Relaxed structures: P63mc GaN(11-20) on I-42d CaGeN2(001)

1 cell of GaN(11-20) on 1 of CaGeN2(001), with [1-100] along [010]; the film is strained by +4.9% and −1.4% in the plane and −0.5% along its normal. The learned potential PET-MAD placed the film on the substrate, for up to three pairs of terminations. DFT then relaxed up to 6 Å on each side of the interface, with the rest of the substrate held and the rest of the film rigid, and the same atoms of each slab alone.

The interface (11 Ca, 24 Ga, 11 Ge and 46 N atoms), relaxed in r2SCAN+rVV10:
92
Lattice="5.4352 0 0 0 5.4352 0 0 0 50.4" pbc="T T F"
N 0.778 1.96 6.507
Ca 2.791 2.735 6.892
Ge 0.262 0.447 7.18
N 1.355 4.582 7.892
N 4.088 0.88 7.983
Ca 0.104 2.784 8.828
Ge 2.734 5.411 8.851
N 3.634 4.009 9.67
N 1.813 1.285 9.807
Ca 5.413 0.003 10.631
Ge 2.728 2.687 10.625
N 4.066 1.784 11.547
N 1.351 3.634 11.474
Ca 2.718 0 12.391
Ge 0 2.718 12.391
N 0.928 1.359 13.274
N 4.507 4.076 13.274
Ge 0 0 14.158
Ca 2.718 2.718 14.158
N 4.076 0.928 15.041
N 1.359 4.507 15.041
Ge 2.718 0 15.925
Ca 0 2.718 15.925
N 1.789 1.359 16.808
N 3.646 4.076 16.808
Ca 0 0 17.691
Ge 2.718 2.718 17.691
N 4.076 1.789 18.575
N 1.359 3.646 18.575
Ca 2.718 0 19.458
Ge 0 2.718 19.458
N 0.919 1.361 20.311
N 4.542 4.043 20.403
Ge 0.036 0.003 21.236
Ca 2.704 2.711 21.266
N 1.462 4.653 22.116
N 4.167 0.808 22.248
Ca 0.056 2.782 22.815
Ge 2.594 0.271 23.154
N 2.044 1.99 23.519
Ca 5.185 0.208 24.654
N 2.783 4.814 24.798
N 4.727 2.568 24.935
Ge 2.932 2.89 24.918
Ga 2.155 0.211 26.543
N 2.109 2.255 26.495
Ga 0.255 3.023 26.546
N 0.395 4.954 26.672
Ga 4.892 0.257 28.141
N 4.849 2.256 28.127
Ga 3.043 2.969 28.112
N 3.081 4.974 28.1
Ga 2.147 0.246 29.688
N 2.138 2.26 29.678
Ga 0.322 2.979 29.698
N 0.336 4.98 29.73
Ga 4.862 0.256 31.285
N 4.86 2.261 31.274
Ga 3.045 2.97 31.269
N 3.048 4.979 31.267
Ga 2.145 0.252 32.852
N 2.147 2.262 32.851
Ga 0.328 2.969 32.851
N 0.328 4.977 32.852
Ga 4.863 0.252 34.435
N 4.864 2.262 34.434
Ga 3.046 2.969 34.434
N 3.045 4.977 34.435
Ga 2.145 0.252 36.018
N 2.147 2.262 36.017
Ga 0.328 2.969 36.017
N 0.328 4.977 36.018
Ga 4.863 0.252 37.601
N 4.864 2.262 37.6
Ga 3.046 2.969 37.6
N 3.045 4.977 37.601
Ga 2.145 0.252 39.185
N 2.147 2.262 39.184
Ga 0.328 2.969 39.184
N 0.328 4.977 39.184
Ga 4.858 0.257 40.742
Ga 3.053 2.975 40.741
N 4.872 2.267 40.767
N 3.037 4.985 40.767
Ga 2.127 0.247 42.39
N 2.146 2.256 42.357
Ga 0.35 2.964 42.389
N 0.33 4.973 42.358
Ga 4.667 0.391 43.693
Ga 3.245 3.109 43.692
N 4.858 2.215 43.902
N 3.053 4.932 43.904

The strained slab of P63mc GaN(11-20) alone (24 Ga and 24 N atoms), relaxed in r2SCAN+rVV10:
48
Lattice="5.4352 0 0 0 5.4352 0 0 0 30.72" pbc="T T F"
N 2.137 2.217 6.688
N 0.343 4.934 6.688
Ga 1.955 0.392 6.89
Ga 0.525 3.109 6.891
Ga 4.847 0.244 8.197
N 4.863 2.251 8.23
Ga 3.068 2.962 8.197
N 3.051 4.968 8.231
Ga 2.142 0.252 9.841
N 2.157 2.264 9.825
Ga 0.337 2.97 9.841
N 0.322 4.981 9.825
Ga 4.865 0.25 11.401
N 4.864 2.258 11.406
Ga 3.049 2.968 11.4
N 3.05 4.976 11.406
Ga 2.147 0.253 12.983
N 2.149 2.263 12.982
Ga 0.33 2.969 12.982
N 0.33 4.978 12.983
Ga 4.865 0.253 14.566
N 4.866 2.263 14.565
Ga 3.048 2.969 14.566
N 3.047 4.978 14.566
Ga 2.147 0.253 16.15
N 2.149 2.263 16.149
Ga 0.33 2.969 16.149
N 0.33 4.978 16.149
Ga 4.865 0.253 17.733
N 4.866 2.263 17.732
Ga 3.048 2.969 17.732
N 3.047 4.978 17.733
Ga 2.147 0.253 19.316
N 2.149 2.263 19.315
Ga 0.33 2.969 19.315
N 0.33 4.978 19.316
Ga 4.86 0.258 20.874
N 4.875 2.268 20.898
Ga 3.055 2.976 20.872
N 3.039 4.985 20.899
Ga 2.129 0.248 22.521
N 2.148 2.256 22.488
Ga 0.352 2.965 22.52
N 0.332 4.973 22.49
Ga 4.669 0.392 23.825
Ga 3.247 3.109 23.823
N 4.86 2.215 24.033
N 3.055 4.933 24.035
